Relaxed structures from a DFT study of an N vacancy near the interface of Si3N4 on Si(111)

They can include metastable forms and reference structures, such as a clean host or a free molecule. Learned potentials proposed many of the starting structures, and made any amorphous part.

A periodic cell (H25N82Si172, charge +1), relaxed in r2SCAN:
279
Lattice="11.5491 0 0 0 13.3358 0 -0.9832 0.6514 26.3475" pbc="T T T"
Si 7.514 6.463 0.437
Si 1.684 3.313 0.467
Si 11.234 6.68 0.455
Si 3.704 6.957 0.568
Si 1.81 10.178 0.624
Si 3.62 0.121 0.703
Si 11.314 0.24 0.657
Si 5.345 3.587 0.722
Si 5.722 10.185 0.716
Si 9.485 3.332 0.882
Si 9.345 10.211 0.922
Si 1.734 5.659 1.13
Si 7.635 0.208 1.196
Si 11.358 8.994 1.259
Si 7.51 8.818 1.37
Si 3.566 2.323 1.533
Si 9.42 5.62 1.537
Si 5.516 5.756 1.512
Si 3.707 9.113 1.471
Si 1.675 12.382 1.461
Si 5.597 12.396 1.525
Si 7.362 2.507 1.594
Si 11.408 2.338 1.67
Si 9.538 12.373 1.821
Si 1.735 5.681 3.63
Si 11.372 9.009 3.711
Si 7.488 8.968 3.776
Si 3.671 9.068 3.822
Si 1.69 12.398 3.844
Si 3.611 2.37 3.885
Si 7.461 2.44 3.934
Si 9.413 5.689 3.889
Si 5.568 5.751 3.876
Si 5.556 12.416 3.87
Si 11.362 2.36 3.988
Si 9.493 12.375 4.098
Si 1.736 7.896 4.524
Si -0.173 4.615 4.612
Si 3.62 4.609 4.605
Si 9.441 7.933 4.59
Si 7.476 11.237 4.589
Si 3.63 11.286 4.602
Si 1.723 1.252 4.731
Si 5.549 1.296 4.685
Si 9.387 1.299 4.738
Si 7.473 4.639 4.71
Si 5.56 7.956 4.67
Si -0.149 11.201 4.688
Si 1.723 7.908 6.923
Si 3.626 11.29 6.947
Si 5.546 1.304 7.041
Si -0.224 4.61 6.986
Si 3.617 4.605 7.001
Si 9.405 7.938 6.963
Si 5.541 7.961 7.025
Si -0.192 11.271 7.027
Si 7.443 11.278 6.964
Si 1.708 1.279 7.077
Si 9.371 1.29 7.085
Si 7.475 4.633 7.053
Si -0.212 6.826 7.741
Si 1.729 10.144 7.715
Si 9.381 10.174 7.697
Si 1.677 3.519 7.832
Si 9.389 3.508 7.847
Si 3.631 6.811 7.801
Si 7.461 6.854 7.796
Si 5.524 10.192 7.794
Si -0.234 13.52 7.831
Si 3.64 13.484 7.788
Si 7.431 13.496 7.846
Si 5.557 3.529 7.853
Si 1.704 10.186 10.04
Si 9.354 10.187 10.024
Si -0.227 6.827 10.092
Si 3.635 13.482 10.122
Si 1.642 3.537 10.211
Si 5.569 3.542 10.247
Si 9.353 3.495 10.224
Si 3.638 6.796 10.181
Si 7.424 6.847 10.15
Si 5.499 10.201 10.16
Si 7.399 13.498 10.239
Si -0.249 13.566 10.201
Si -0.249 9.088 10.699
Si 3.605 2.383 10.81
Si 7.444 9.083 10.848
Si 9.363 5.75 10.873
Si 3.566 9.035 10.854
Si 1.694 12.407 10.863
Si 9.371 12.384 10.855
Si 1.682 5.77 11.005
Si 7.444 2.368 11.133
Si -0.284 2.458 11.112
Si 5.56 5.752 11.144
Si 5.471 12.377 11.103
Si -0.303 9.106 12.986
Si 3.559 2.399 13.101
Si 9.355 5.821 13.196
Si 3.456 9.072 13.173
Si 7.374 9.114 13.171
Si 9.345 12.373 13.174
Si 1.637 12.474 13.198
Si 1.752 5.832 13.397
Si 5.368 12.347 13.543
Si 7.435 2.343 13.601
Si -0.336 2.584 13.558
Si 5.598 5.79 13.621
Si 9.34 8.065 13.86
Si -0.248 11.283 13.864
Si 1.626 1.384 14.013
Si 7.424 11.288 14.018
Si 3.628 4.524 14.078
Si 1.494 8.09 14.071
Si 5.412 8.174 14.085
Si -0.265 5.043 14.223
Si 3.34 11.159 14.177
Si 9.47 1.087 14.276
Si 5.276 1.263 14.269
Si 7.652 4.666 14.36
H 7.63 11.119 15.488
N 9.644 8.21 15.582
N 0.041 11.245 15.613
N 1.895 1.47 15.729
H 7.2 2.067 15.746
N 3.48 3.913 15.678
N 5.372 8.909 15.666
N 0.986 8.455 15.791
N 2.914 10.526 15.821
N -0.543 5.85 15.865
N 9.716 13.623 15.865
N 4.732 1.305 15.998
H 9.351 9.111 15.951
N 8.174 4.706 16.061
H 6.197 8.706 16.227
Si 3.275 2.275 16.286
Si -0.458 7.614 16.307
Si 1.244 10.143 16.307
H 1.474 0.789 16.367
Si 10.83 12.412 16.639
Si 9.772 4.959 16.724
Si 4.216 9.694 16.695
N 7.222 2.138 16.765
H -0.226 3.096 16.793
N 10.418 3.395 17.134
Si 7.149 3.841 17.24
Si 8.617 13.398 17.189
Si 5.875 1.16 17.274
Si 4.029 4.39 17.254
N 6.905 13.004 17.344
N 5.656 4.483 17.472
H 3.197 7.657 17.459
H 8.128 7.792 17.507
H 3.351 12.288 17.455
H 2.035 5.464 17.616
N 9.528 11.916 17.644
N 0.496 13.084 17.7
N 3.563 8.549 17.775
N 5.026 10.674 17.827
N 3.205 2.894 17.875
N 2.963 5.548 18.019
N 10.784 8.147 18.035
N 0.895 10.426 18.003
H 0.192 0.592 18.175
N 9.562 5.781 18.231
Si 6.415 11.528 18.153
Si 9.227 7.416 18.389
N 3.076 12.288 18.431
N 9.274 1.003 18.504
Si 9.675 2.665 18.464
N 7.692 10.374 18.532
N 8.162 3.535 18.672
Si 1.43 11.983 18.673
N 5.142 1.516 18.916
H 10.248 5.479 18.916
Si 0.02 9.343 19.02
Si 9.129 11.163 19.087
N 6.054 8.087 19.333
Si 4.372 8.447 19.268
Si 3.774 2.58 19.406
H 7.258 0.972 19.549
Si 4.199 11.421 19.482
H 0.079 3.306 19.665
Si 3.058 5.623 19.729
Si 7.237 9.236 19.655
N 5.785 12.158 19.666
N -0.672 2.64 19.806
Si 8.679 0.513 19.982
N 8.41 7.785 19.969
N 10.238 10.136 19.973
Si 5.882 13.793 19.998
Si 7.733 4.189 20.149
N 3.665 7.168 20.116
H 1.98 1.236 20.188
N 4.008 4.184 20.284
N 6.562 5.418 20.251
N 4.08 9.807 20.294
N 8.464 12.241 20.328
Si 6.776 7.017 20.442
N 1.091 9.007 20.353
N 1.353 11.989 20.413
N 2.626 1.927 20.561
N 1.527 6.112 20.585
Si 2.163 7.726 20.812
H 9.004 7.907 20.797
N 9.231 4.414 20.956
N 8.865 1.603 21.237
Si 9.987 2.874 21.238
N 6.7 3.252 21.192
Si 5.457 4.445 21.212
N 7.072 9.872 21.208
Si 1.241 10.524 21.348
Si 2.953 12.291 21.331
N 6.102 0.801 21.638
Si 7.589 11.452 21.705
Si 10.123 10.075 21.754
Si 7.34 1.936 22.009
Si 3.697 9.623 22.016
Si 2.174 2.554 22.112
N 1.077 3.915 22.065
Si 0.949 5.589 22.087
N 6.551 7.314 22.142
N 2.624 10.878 22.296
N 2.708 8.249 22.357
Si 9.537 5.023 22.468
N 0.031 10.484 22.496
N -0.67 6.068 22.597
Si 6.504 8.928 22.555
N 8.986 11.089 22.579
N 3.533 13.318 22.625
N 9.598 8.618 22.734
Si 5.271 13.219 22.801
N 5.242 5.008 22.872
N 6.344 11.905 22.916
N 0.917 1.721 23.118
N 10.151 3.346 23.061
N 4.992 9.512 23.088
N 3.498 2.715 23.25
N 8.19 5.477 23.299
H 2.806 5.676 23.333
Si 6.56 6.077 23.376
Si 0.315 3.344 23.472
N 1.855 6.012 23.483
N 7.819 1.917 23.638
Si 10.556 7.45 23.639
Si 2.045 7.682 23.834
Si 8.851 9.841 23.774
Si 3.458 1.087 23.973
Si 4.502 3.906 24.047
Si 5.866 10.644 24.045
N 0.446 8.265 24.115
N 7.216 9.52 24.061
Si 0.139 9.989 24.148
N 5.135 0.716 24.305
Si 9.245 2.534 24.477
Si 6.481 1.677 24.715
Si 0.718 1.534 24.834
N 5.789 3.182 24.933
N 10.115 10.139 24.878
H 1.974 11.253 24.903
Si 8.488 5.673 24.989
H 3.956 8.267 24.998
N 0.691 3.337 25.135
N 6.841 6.375 25.134
N 9.771 6.867 25.118
N 10.451 1.322 25.221
H 6.462 3.899 25.184
N 3.038 7.887 25.201
N 1.084 10.892 25.224
N 2.284 0.864 25.282
H 10.036 11.062 25.29
H 5.004 12.284 25.276
N 3.86 4.668 25.416
H 3.066 5.293 25.378
N 5.048 11.266 25.375
N 8.799 3.973 25.461
H 7.823 13.455 25.612
H 8.136 11.287 25.845
N 7.362 0.961 25.948

A periodic cell (H25N82Si172, net moment 1 μB), relaxed in r2SCAN:
279
Lattice="11.5491 0 0 0 13.3358 0 -0.9832 0.6514 26.3475" pbc="T T T"
Si 1.653 3.346 0.488
Si 7.506 6.487 0.451
Si 11.23 6.712 0.466
Si 3.703 6.989 0.569
Si 1.821 10.203 0.636
Si 11.299 0.265 0.671
Si 5.725 10.197 0.733
Si 3.602 0.161 0.767
Si 5.323 3.619 0.751
Si 9.463 3.346 0.883
Si 9.348 10.231 0.925
Si 1.731 5.688 1.135
Si 7.645 0.249 1.203
Si 11.365 9.018 1.265
Si 7.516 8.835 1.382
Si 9.415 5.636 1.534
Si 5.51 5.787 1.526
Si 3.711 9.135 1.488
Si 1.662 12.4 1.483
Si 5.605 12.423 1.518
Si 3.542 2.362 1.566
Si 7.344 2.539 1.614
Si 11.387 2.36 1.684
Si 9.534 12.391 1.825
Si 1.733 5.689 3.635
Si 11.37 9.018 3.713
Si 7.489 8.973 3.786
Si 3.669 9.075 3.836
Si 3.603 2.385 3.91
Si 7.454 2.449 3.949
Si 9.415 5.69 3.89
Si 5.565 5.765 3.889
Si 1.683 12.403 3.859
Si 5.559 12.421 3.865
Si 11.354 2.367 4.001
Si 9.488 12.383 4.102
Si 1.734 7.898 4.523
Si -0.17 4.618 4.617
Si 3.622 4.621 4.612
Si 9.447 7.934 4.585
Si 7.477 11.239 4.588
Si 3.634 11.293 4.598
Si 1.718 1.256 4.736
Si 5.546 1.296 4.683
Si 9.383 1.304 4.742
Si 7.474 4.645 4.711
Si 5.562 7.964 4.676
Si -0.153 11.206 4.686
Si 1.723 7.901 6.921
Si 3.629 11.286 6.944
Si 5.548 1.293 7.037
Si -0.22 4.602 6.992
Si 3.622 4.598 7.003
Si 9.412 7.929 6.958
Si 5.545 7.957 7.029
Si -0.192 11.268 7.022
Si 7.449 11.274 6.963
Si 1.708 1.273 7.082
Si 9.372 1.284 7.089
Si 7.478 4.626 7.052
Si -0.207 6.816 7.74
Si 1.731 10.138 7.699
Si 9.389 10.164 7.685
Si 1.685 3.51 7.834
Si 5.563 3.513 7.843
Si 9.392 3.5 7.849
Si 3.633 6.8 7.791
Si 7.469 6.845 7.787
Si 5.53 10.188 7.787
Si -0.231 13.512 7.829
Si 3.645 13.477 7.785
Si 7.435 13.487 7.845
Si 1.706 10.172 10.023
Si 9.368 10.169 10.009
Si -0.221 6.805 10.093
Si 7.437 6.825 10.138
Si 3.643 13.465 10.12
Si 1.654 3.516 10.216
Si 5.579 3.507 10.233
Si 9.354 3.474 10.23
Si 3.642 6.77 10.165
Si 5.509 10.187 10.151
Si -0.243 13.549 10.2
Si 7.407 13.481 10.24
Si -0.238 9.066 10.693
Si 3.618 2.359 10.822
Si 3.571 9.013 10.814
Si 7.461 9.064 10.818
Si 9.38 12.361 10.849
Si 9.37 5.727 10.875
Si 1.703 12.389 10.856
Si 1.69 5.747 11.005
Si 7.449 2.343 11.15
Si -0.276 2.439 11.108
Si 5.57 5.714 11.105
Si 5.481 12.359 11.102
Si -0.294 9.077 12.982
Si 3.575 2.358 13.12
Si 3.459 9.026 13.125
Si 7.392 9.08 13.134
Si 9.357 5.789 13.201
Si 9.352 12.342 13.168
Si 1.651 12.451 13.193
Si 1.755 5.794 13.403
Si 5.381 12.313 13.545
Si 7.434 2.3 13.633
Si -0.333 2.554 13.551
Si 5.608 5.721 13.562
Si 9.349 8.035 13.86
Si -0.233 11.258 13.852
Si 1.632 1.365 14.021
Si 5.428 8.083 13.967
Si 7.433 11.243 14.009
Si 3.635 4.488 14.085
Si 1.502 8.053 14.062
Si 3.357 11.11 14.137
Si -0.267 5.014 14.235
Si 9.474 1.059 14.268
Si 5.267 1.211 14.332
Si 7.652 4.628 14.367
H 7.638 11.055 15.48
N 9.647 8.195 15.586
N 5.38 8.73 15.578
N 0.073 11.231 15.604
N 1.892 1.486 15.737
N 3.512 3.899 15.697
H 7.019 2.091 15.816
N 0.992 8.425 15.792
N 2.943 10.44 15.78
N -0.559 5.832 15.876
H 9.353 9.099 15.948
N 9.741 13.603 15.855
N 4.709 1.24 16.067
N 8.14 4.698 16.079
H 6.177 8.475 16.157
Si 3.281 2.264 16.313
Si -0.458 7.595 16.312
Si 1.261 10.112 16.289
H 1.442 0.83 16.383
Si 4.256 9.555 16.568
Si 10.853 12.398 16.627
Si 9.744 4.951 16.737
N 7.114 2.166 16.831
H -0.255 3.094 16.815
N 10.391 3.395 17.157
Si 8.65 13.386 17.186
Si 7.102 3.861 17.281
Si 4.005 4.404 17.282
N 6.936 12.984 17.323
Si 5.842 1.111 17.389
H 3.379 12.26 17.372
N 5.623 4.54 17.541
H 3.177 7.604 17.451
H 8.145 7.824 17.532
H 1.978 5.416 17.647
N 5.151 10.559 17.636
N 3.631 8.47 17.73
N 9.564 11.914 17.651
N 0.528 13.096 17.682
N 3.176 2.912 17.898
N 2.906 5.554 18.037
N 10.797 8.152 18.046
N 0.906 10.426 17.986
Si 6.498 11.504 18.098
H 0.148 0.547 18.205
N 9.54 5.79 18.235
N 3.114 12.118 18.342
Si 9.242 7.426 18.404
N 9.249 1.004 18.49
Si 9.641 2.655 18.481
N 7.746 10.353 18.528
Si 1.453 11.983 18.631
N 8.138 3.555 18.692
N 4.981 1.378 18.998
H 10.143 5.429 18.967
Si 0.027 9.366 19.016
Si 4.303 11.1 19.072
Si 9.144 11.208 19.117
Si 4.408 8.342 19.237
Si 3.731 2.575 19.433
N 6.095 8.075 19.35
N 5.677 12.028 19.548
H 7.05 0.992 19.581
H -0.03 3.38 19.733
Si 3.012 5.616 19.749
Si 7.277 9.238 19.67
N -0.719 2.642 19.84
Si 8.4 0.58 19.891
N 8.445 7.791 19.997
N 10.28 10.19 19.982
N 3.666 7.143 20.14
H 1.762 1.47 20.177
Si 7.678 4.165 20.177
N 4.079 9.77 20.176
Si 5.083 13.477 20.204
N 3.958 4.19 20.31
N 6.538 5.423 20.284
N 1.134 9.071 20.327
N 8.4 12.271 20.302
N 1.46 12.102 20.365
Si 6.816 7.011 20.468
N 2.566 1.916 20.617
N 1.5 6.159 20.602
Si 2.165 7.769 20.814
H 9.044 7.926 20.821
N 9.177 4.407 20.978
N 8.762 1.588 21.212
N 6.607 3.236 21.188
Si 5.413 4.462 21.232
N 7.103 9.9 21.211
Si 9.887 2.835 21.253
Si 1.344 10.616 21.301
Si 2.991 12.582 21.331
N 5.93 0.749 21.626
Si 7.615 11.495 21.704
Si 10.2 10.138 21.759
Si 3.772 9.682 21.944
Si 7.214 1.871 21.95
N 1.07 3.947 22.107
Si 0.943 5.619 22.112
N 2.8 11.019 22.111
Si 2.154 2.582 22.177
N 6.584 7.332 22.155
N 2.714 8.37 22.337
Si 9.519 5.018 22.482
N 0.139 10.551 22.476
N -0.679 6.069 22.626
Si 6.556 8.947 22.553
N 9.03 11.135 22.564
N 9.658 8.674 22.724
N 3.473 13.348 22.808
N 5.219 5.051 22.889
Si 5.242 13.237 22.922
N 5.037 9.539 23.043
N 6.363 11.938 22.959
N 10.109 3.332 23.061
N 0.899 1.747 23.16
N 3.489 2.752 23.295
N 8.187 5.499 23.319
H 2.847 5.743 23.29
Si 6.561 6.097 23.394
Si 0.266 3.361 23.486
N 1.901 6.085 23.455
N 7.749 1.913 23.595
Si 10.572 7.478 23.648
Si 2.08 7.748 23.822
Si 8.892 9.887 23.762
Si 3.44 1.152 24.084
Si 4.489 3.955 24.077
N 0.471 8.303 24.097
N 7.26 9.541 24.054
Si 0.186 10.033 24.139
Si 5.897 10.651 24.051
N 5.117 0.752 24.417
Si 9.181 2.523 24.47
Si 6.471 1.734 24.737
Si 0.683 1.578 24.878
N 10.159 10.198 24.854
H 2.015 11.305 24.936
N 5.784 3.241 24.953
Si 8.488 5.698 25.013
H 3.979 8.321 25.023
N 6.836 6.405 25.145
N 9.774 6.904 25.12
N 10.42 1.334 25.23
N 0.64 3.382 25.151
H 6.459 3.958 25.2
N 3.055 7.942 25.2
N 1.126 10.919 25.231
H 10.079 11.109 25.289
H 5.004 12.262 25.292
N 2.248 0.939 25.356
N 3.831 4.702 25.442
H 3.014 5.296 25.4
N 5.046 11.243 25.375
N 8.769 3.98 25.458
H 7.842 13.537 25.611
H 8.142 11.297 25.843
N 7.402 1.051 25.959

A periodic cell (H25N82Si172, charge -1), relaxed in r2SCAN:
279
Lattice="11.5491 0 0 0 13.3358 0 -0.9832 0.6514 26.3475" pbc="T T T"
Si 1.645 3.345 0.492
Si 7.493 6.488 0.452
Si 11.224 6.715 0.471
Si 3.693 6.988 0.574
Si 1.815 10.202 0.642
Si 11.298 0.266 0.677
Si 5.72 10.192 0.735
Si 3.602 0.161 0.769
Si 5.315 3.622 0.758
Si 9.454 3.339 0.885
Si 9.344 10.231 0.934
Si 1.724 5.687 1.135
Si 7.641 0.248 1.208
Si 11.361 9.015 1.274
Si 7.513 8.831 1.383
Si 9.405 5.631 1.524
Si 5.501 5.79 1.53
Si 3.706 9.135 1.49
Si 1.663 12.4 1.485
Si 5.605 12.42 1.518
Si 3.535 2.362 1.568
Si 7.338 2.538 1.616
Si 11.381 2.359 1.685
Si 9.535 12.393 1.826
Si 1.728 5.685 3.633
Si 11.364 9.016 3.715
Si 7.484 8.97 3.785
Si 3.663 9.073 3.838
Si 3.599 2.384 3.91
Si 7.449 2.448 3.949
Si 9.412 5.687 3.882
Si 5.56 5.765 3.891
Si 1.68 12.403 3.86
Si 5.555 12.418 3.864
Si 11.348 2.365 4.002
Si 9.484 12.382 4.103
Si 1.729 7.892 4.518
Si -0.173 4.615 4.611
Si 3.62 4.62 4.608
Si 9.444 7.931 4.579
Si 7.475 11.234 4.583
Si 3.632 11.29 4.594
Si 1.716 1.254 4.731
Si 5.544 1.292 4.679
Si 9.379 1.302 4.738
Si 7.472 4.643 4.705
Si 5.559 7.963 4.674
Si -0.154 11.204 4.682
Si 1.722 7.895 6.916
Si 3.629 11.282 6.94
Si 5.549 1.29 7.033
Si -0.219 4.598 6.987
Si 3.624 4.593 6.997
Si 7.479 4.622 7.047
Si 9.41 7.924 6.953
Si 5.544 7.953 7.027
Si -0.191 11.265 7.018
Si 7.451 11.27 6.96
Si 1.708 1.269 7.078
Si 9.371 1.281 7.085
Si -0.206 6.811 7.732
Si 1.732 10.132 7.69
Si 9.391 10.158 7.678
Si 1.689 3.506 7.827
Si 5.566 3.509 7.835
Si 9.394 3.497 7.842
Si 3.633 6.794 7.783
Si 7.471 6.84 7.781
Si 5.532 10.184 7.78
Si -0.23 13.507 7.82
Si 3.646 13.474 7.777
Si 7.437 13.482 7.838
Si 1.709 10.166 10.015
Si 9.372 10.163 10.003
Si -0.218 6.799 10.085
Si 7.441 6.819 10.132
Si 5.513 10.182 10.144
Si 3.647 13.46 10.113
Si 1.659 3.511 10.209
Si 5.585 3.501 10.225
Si 9.358 3.468 10.224
Si 3.647 6.763 10.157
Si -0.239 13.544 10.193
Si 7.41 13.475 10.233
Si -0.233 9.059 10.684
Si 3.624 2.353 10.812
Si 3.575 9.006 10.803
Si 7.466 9.057 10.808
Si 1.709 12.383 10.846
Si 9.385 12.355 10.839
Si 9.375 5.72 10.866
Si 1.696 5.742 10.996
Si 7.455 2.337 11.141
Si -0.269 2.433 11.099
Si 5.576 5.706 11.096
Si 5.486 12.353 11.092
Si -0.288 9.071 12.973
Si 3.582 2.352 13.111
Si 3.464 9.019 13.115
Si 7.398 9.073 13.124
Si 9.363 5.782 13.193
Si 9.358 12.335 13.158
Si 1.656 12.445 13.183
Si 1.761 5.788 13.394
Si -0.327 2.546 13.54
Si 5.387 12.307 13.536
Si 7.441 2.294 13.624
Si 5.614 5.715 13.553
Si -0.227 11.252 13.843
Si 9.355 8.028 13.851
Si 1.639 1.359 14.01
Si 5.433 8.077 13.959
Si 7.44 11.236 14
Si 3.642 4.482 14.076
Si 1.508 8.047 14.054
Si 3.362 11.103 14.127
Si -0.261 5.007 14.228
Si 9.478 1.052 14.259
Si 5.273 1.204 14.323
Si 7.657 4.621 14.358
H 7.646 11.049 15.471
N 9.651 8.189 15.58
N 5.384 8.725 15.572
N 0.075 11.225 15.6
N 1.897 1.48 15.729
N 3.517 3.895 15.692
H 7.025 2.089 15.813
N 0.998 8.419 15.789
N 2.946 10.435 15.776
N -0.553 5.827 15.874
H 9.362 9.096 15.937
N 9.745 13.599 15.852
N 4.714 1.235 16.062
N 8.143 4.694 16.075
H 6.182 8.472 16.15
Si 3.286 2.26 16.305
Si -0.453 7.589 16.305
Si 1.265 10.106 16.283
H 1.449 0.824 16.374
Si 4.26 9.55 16.561
Si 10.856 12.393 16.62
Si 9.747 4.949 16.732
N 7.118 2.163 16.829
H -0.26 3.084 16.805
N 10.393 3.393 17.16
Si 8.655 13.383 17.182
Si 7.106 3.858 17.276
Si 4.008 4.399 17.277
N 6.94 12.982 17.321
Si 5.845 1.109 17.383
H 3.179 7.601 17.446
H 3.379 12.252 17.367
N 5.625 4.535 17.54
H 8.146 7.825 17.528
H 1.98 5.413 17.64
N 5.154 10.554 17.631
N 9.568 11.912 17.649
N 3.636 8.466 17.725
N 0.53 13.09 17.677
N 3.178 2.907 17.892
N 2.907 5.549 18.033
N 10.799 8.149 18.043
N 0.909 10.421 17.982
Si 6.5 11.501 18.093
H 0.152 0.542 18.198
N 9.539 5.787 18.23
N 3.115 12.113 18.338
Si 9.244 7.424 18.398
N 9.252 1.002 18.489
Si 9.642 2.654 18.482
N 7.748 10.35 18.525
Si 1.454 11.977 18.627
N 8.139 3.553 18.692
N 4.981 1.375 18.995
H 10.136 5.425 18.967
Si 0.027 9.363 19.012
Si 4.305 11.095 19.067
Si 9.146 11.206 19.115
Si 4.409 8.338 19.233
N 6.097 8.071 19.348
Si 3.731 2.572 19.429
N 5.677 12.025 19.543
H 7.05 0.99 19.576
H -0.031 3.38 19.737
Si 3.011 5.612 19.746
Si 7.279 9.234 19.667
N -0.721 2.643 19.843
Si 8.4 0.578 19.888
N 8.447 7.788 19.993
N 10.282 10.188 19.979
N 3.664 7.14 20.135
H 1.761 1.469 20.174
Si 7.677 4.161 20.177
N 4.08 9.766 20.171
Si 5.083 13.473 20.201
N 3.958 4.188 20.306
N 6.536 5.42 20.281
N 1.134 9.068 20.324
N 8.399 12.27 20.298
N 1.461 12.098 20.36
Si 6.817 7.007 20.467
N 2.564 1.917 20.614
N 1.499 6.156 20.6
Si 2.165 7.765 20.813
H 9.046 7.923 20.817
N 9.173 4.407 20.982
N 8.76 1.587 21.208
N 6.605 3.233 21.188
Si 5.411 4.46 21.233
N 7.103 9.897 21.206
Si 9.884 2.835 21.256
Si 1.344 10.613 21.298
Si 2.991 12.579 21.327
N 5.93 0.745 21.622
Si 7.613 11.492 21.701
Si 10.2 10.137 21.758
Si 3.772 9.677 21.941
Si 7.212 1.867 21.951
N 1.066 3.945 22.105
Si 0.939 5.617 22.111
N 2.801 11.015 22.105
Si 2.15 2.58 22.177
N 6.586 7.329 22.152
N 2.715 8.367 22.333
Si 9.515 5.016 22.489
N 0.139 10.552 22.473
N -0.682 6.068 22.624
Si 6.557 8.944 22.55
N 9.028 11.134 22.559
N 9.657 8.675 22.719
N 3.47 13.347 22.803
N 5.217 5.051 22.886
Si 5.24 13.235 22.919
N 5.038 9.535 23.037
N 6.359 11.934 22.954
N 10.106 3.329 23.061
N 0.896 1.745 23.158
N 3.487 2.751 23.291
N 8.185 5.499 23.328
H 2.844 5.738 23.291
Si 6.56 6.096 23.398
Si 0.263 3.358 23.487
N 1.898 6.084 23.451
N 7.748 1.903 23.593
Si 10.57 7.478 23.649
Si 2.079 7.747 23.822
Si 8.89 9.887 23.76
N 7.259 9.54 24.049
Si 5.893 10.648 24.05
Si 3.437 1.15 24.082
Si 4.487 3.954 24.077
N 0.47 8.304 24.087
Si 0.186 10.034 24.139
N 5.114 0.75 24.41
Si 9.178 2.517 24.476
Si 6.469 1.73 24.737
N 10.158 10.195 24.849
Si 0.679 1.576 24.881
N 5.784 3.238 24.943
H 2.015 11.3 24.945
Si 8.484 5.701 25.03
H 3.978 8.31 25.029
N 0.636 3.381 25.15
N 6.827 6.41 25.142
N 9.772 6.911 25.118
N 10.418 1.329 25.228
H 6.455 3.953 25.203
N 3.049 7.941 25.201
N 1.121 10.919 25.233
H 10.075 11.095 25.305
H 5.003 12.256 25.294
N 2.246 0.939 25.354
N 3.83 4.699 25.442
H 3.012 5.293 25.401
N 5.038 11.236 25.371
N 8.764 3.973 25.458
H 7.836 13.529 25.615
H 8.137 11.291 25.847
N 7.396 1.045 25.959
